Relaxed structures: Fm-3m LiF(100) on P-4m2 InGaP2(001) [zincblende (100)]

4 cells of LiF(100) on 2 of InGaP2(001), with [01-1] along [110]; the film is strained by +0.5% and +0.5% in the plane and −0.1% along its normal. The learned potential PET-MAD placed the film on the substrate, for up to three pairs of terminations. DFT then relaxed up to 6 Å on each side of the interface, with the rest of the substrate held and the rest of the film rigid, and the same atoms of each slab alone.

The interface (36 F, 8 Ga, 8 In, 36 Li and 16 P atoms), relaxed in r2SCAN+rVV10:
104
Lattice="3.9847 3.9847 0 -3.9847 3.9847 0 0 0 53.76" pbc="T T F"
P -1.991 3.791 7.339
P 1.992 4.178 7.339
Ga -1.991 5.976 7.253
In -0.001 3.982 8.979
In -0.001 7.968 8.977
P -0.002 1.989 10.538
P 0.003 5.975 10.538
Ga -1.992 1.992 11.835
Ga 1.992 1.992 11.835
P -1.992 3.985 13.141
P 1.992 3.985 13.141
In 0 0 14.69
In 0 3.985 14.69
P 0 1.992 16.238
P 0 5.977 16.238
Ga -1.992 1.992 17.544
Ga 1.992 1.992 17.544
P -1.992 3.985 18.851
P 1.992 3.985 18.851
In 0 0 20.399
In 0 3.985 20.399
P 0 1.992 21.947
P 0 5.977 21.947
Ga -1.992 1.992 23.253
Ga 1.992 1.992 23.253
P -1.992 3.987 24.559
P 1.993 3.983 24.559
In -3.984 3.984 26.122
In 0.001 3.985 26.122
P 0.196 1.992 27.744
P -0.193 5.976 27.745
Ga -1.99 1.991 28.129
F -1.987 1.987 30.33
Li 0.077 1.985 30.576
Li -0.062 5.971 30.578
Li 2 3.908 30.688
F -3.978 3.98 30.674
Li -1.983 4.049 30.689
F 0.007 3.978 30.674
F -1.985 5.971 30.727
F -0.017 1.986 32.625
Li -3.977 3.979 32.602
F -1.985 3.956 32.629
Li 0.008 3.977 32.602
F 2 4.001 32.629
Li -1.985 5.97 32.637
F 0.031 5.971 32.624
Li -1.986 1.986 32.678
F -1.985 1.986 34.617
Li 0.008 1.984 34.609
F -3.977 3.978 34.612
Li -1.984 3.978 34.614
F 0.008 3.978 34.613
Li 1.999 3.977 34.614
F -1.984 5.971 34.605
Li 0.008 5.971 34.609
Li -1.984 1.986 36.592
F 0.008 1.986 36.592
Li -3.976 3.978 36.592
F -1.984 3.978 36.592
Li 0.008 3.978 36.592
F 2.001 3.978 36.592
Li -1.984 5.971 36.592
F 0.008 5.971 36.592
F -1.984 1.986 38.573
Li 0.008 1.986 38.573
F -3.976 3.978 38.573
Li -1.984 3.978 38.573
F 0.008 3.978 38.573
Li 2.001 3.978 38.573
F -1.984 5.971 38.573
Li 0.008 5.971 38.573
Li -1.984 1.986 40.555
F 0.008 1.986 40.555
Li -3.976 3.978 40.555
F -1.984 3.978 40.555
Li 0.008 3.978 40.555
F 2.001 3.978 40.555
Li -1.984 5.971 40.555
F 0.008 5.971 40.555
F -1.984 1.986 42.537
Li 0.008 1.986 42.537
F -3.976 3.978 42.537
Li -1.984 3.978 42.537
F 0.008 3.978 42.537
Li 2.001 3.978 42.537
F -1.984 5.971 42.537
Li 0.008 5.971 42.537
Li -1.979 1.987 44.531
F 0.01 1.986 44.52
Li -3.971 3.979 44.531
F -1.983 3.978 44.52
Li 0.014 3.979 44.531
F 2.002 3.978 44.52
Li -1.979 5.972 44.531
F 0.01 5.97 44.52
F -1.981 1.986 46.541
Li 0.011 1.984 46.459
F -3.974 3.979 46.541
Li -1.981 3.976 46.459
F 0.011 3.979 46.541
Li 2.003 3.976 46.459
F -1.981 5.971 46.541
Li 0.011 5.969 46.459

The strained slab of Fm-3m LiF(100) alone (36 F and 36 Li atoms), relaxed in r2SCAN+rVV10:
72
Lattice="3.9847 3.9847 0 -3.9847 3.9847 0 0 0 30.24" pbc="T T F"
F -1.979 1.986 7.166
Li 0.015 1.984 7.226
F -3.971 3.978 7.167
Li -1.978 3.976 7.226
F 0.014 3.978 7.166
Li 2.007 3.976 7.225
F -1.979 5.971 7.166
Li 0.015 5.969 7.226
Li -1.979 1.985 9.161
F 0.014 1.986 9.174
Li -3.971 3.977 9.162
F -1.979 3.978 9.173
Li 0.013 3.977 9.161
F 2.006 3.978 9.174
Li -1.979 5.969 9.161
F 0.013 5.97 9.173
F -1.979 1.987 11.156
Li 0.012 1.988 11.155
F -3.972 3.979 11.156
Li -1.981 3.978 11.157
F 0.013 3.978 11.156
Li 2.005 3.978 11.155
F -1.979 5.971 11.156
Li 0.013 5.97 11.157
Li -1.98 1.987 13.141
F 0.013 1.987 13.141
Li -3.972 3.979 13.141
F -1.98 3.979 13.141
Li 0.012 3.979 13.141
F 2.005 3.979 13.141
Li -1.98 5.971 13.141
F 0.012 5.971 13.141
F -1.98 1.987 15.123
Li 0.013 1.987 15.123
F -3.972 3.979 15.123
Li -1.98 3.979 15.123
F 0.012 3.979 15.123
Li 2.005 3.979 15.123
F -1.98 5.971 15.123
Li 0.012 5.971 15.123
Li -1.98 1.987 17.105
F 0.013 1.987 17.105
Li -3.972 3.979 17.105
F -1.98 3.979 17.105
Li 0.012 3.979 17.105
F 2.005 3.979 17.105
Li -1.98 5.971 17.105
F 0.012 5.971 17.105
F -1.98 1.987 19.086
Li 0.013 1.987 19.086
F -3.972 3.979 19.086
Li -1.98 3.979 19.086
F 0.012 3.979 19.086
Li 2.005 3.979 19.086
F -1.98 5.971 19.086
Li 0.012 5.971 19.086
Li -1.974 1.988 21.081
F 0.014 1.987 21.069
Li -3.967 3.98 21.081
F -1.978 3.979 21.069
Li 0.018 3.98 21.081
F 2.006 3.979 21.069
Li -1.975 5.973 21.081
F 0.014 5.971 21.069
Li 0.015 1.985 23.009
Li -1.977 3.977 23.009
Li 2.008 3.977 23.009
Li 0.015 5.97 23.009
F -1.977 1.987 23.091
F -3.969 3.98 23.091
F 0.015 3.98 23.091
F -1.977 5.972 23.091

The interface (36 F, 8 Ga, 8 In, 36 Li and 16 P atoms), relaxed in r2SCAN+rVV10:
104
Lattice="3.9847 3.9847 0 -3.9847 3.9847 0 0 0 53.76" pbc="T T F"
In -0.005 0.008 7.256
P -0.003 2.363 7.592
P -0.003 5.621 7.593
Ga 1.988 1.993 8.984
Ga 1.987 5.978 8.983
P -2.006 3.985 10.316
P 2.007 3.985 10.316
In 0 0 11.863
In 0 3.985 11.863
P 0 1.992 13.411
P 0 5.977 13.411
Ga -1.992 1.992 14.718
Ga 1.992 1.992 14.718
P -1.992 3.985 16.024
P 1.992 3.985 16.024
In 0 0 17.572
In 0 3.985 17.572
P 0 1.992 19.121
P 0 5.977 19.121
Ga -1.992 1.992 20.427
Ga 1.992 1.992 20.427
P -1.992 3.985 21.733
P 1.992 3.985 21.733
In 0 0 23.282
In 0 3.985 23.282
P -0.003 2.002 24.832
P -0.003 5.967 24.831
Ga 1.989 1.992 26.159
Ga 1.989 5.977 26.159
P -2.35 3.985 27.544
P 2.342 3.985 27.544
In -0.004 3.986 28.008
F -0.014 3.988 30.403
Li -2.082 3.986 30.543
Li 2.051 3.988 30.549
F 1.976 1.995 30.622
F 1.977 5.98 30.622
Li -0.016 1.926 30.682
F 3.969 3.987 30.694
Li -0.018 6.048 30.682
F -0.017 2.014 32.605
Li 1.974 1.995 32.58
F -1.99 3.988 32.594
Li -0.017 3.987 32.628
F 1.956 3.988 32.594
Li 3.968 3.987 32.618
F -0.017 5.962 32.605
Li 1.975 5.981 32.58
Li -0.018 1.997 34.592
F 1.975 1.996 34.586
Li -2.009 3.987 34.585
F -0.018 3.988 34.592
Li 1.973 3.988 34.586
F 3.967 3.988 34.582
Li -0.018 5.978 34.592
F 1.975 5.98 34.586
F -0.018 1.996 36.571
Li 1.974 1.996 36.571
F -2.011 3.988 36.571
Li -0.018 3.988 36.571
F 1.974 3.988 36.571
Li 3.966 3.988 36.571
F -0.018 5.981 36.571
Li 1.974 5.981 36.571
Li -0.018 1.996 38.553
F 1.974 1.996 38.553
Li -2.011 3.988 38.553
F -0.018 3.988 38.553
Li 1.974 3.988 38.553
F 3.966 3.988 38.553
Li -0.018 5.981 38.553
F 1.974 5.981 38.553
F -0.018 1.996 40.535
Li 1.974 1.996 40.535
F -2.011 3.988 40.535
Li -0.018 3.988 40.535
F 1.974 3.988 40.535
Li 3.966 3.988 40.535
F -0.018 5.981 40.535
Li 1.974 5.981 40.535
Li -0.018 1.996 42.516
F 1.974 1.996 42.516
Li -2.011 3.988 42.516
F -0.018 3.988 42.516
Li 1.974 3.988 42.516
F 3.966 3.988 42.516
Li -0.018 5.981 42.516
F 1.974 5.981 42.516
F -0.017 1.996 44.499
Li 1.979 1.997 44.511
F -2.009 3.988 44.499
Li -0.013 3.99 44.511
F 1.976 3.988 44.499
Li 3.972 3.99 44.511
F -0.017 5.981 44.499
Li 1.979 5.982 44.511
Li -0.016 1.994 46.439
Li -2.008 3.987 46.439
Li 1.977 3.987 46.439
Li -0.016 5.979 46.439
F 1.977 1.996 46.52
F -0.015 3.989 46.52
F 3.969 3.989 46.52
F 1.977 5.981 46.52
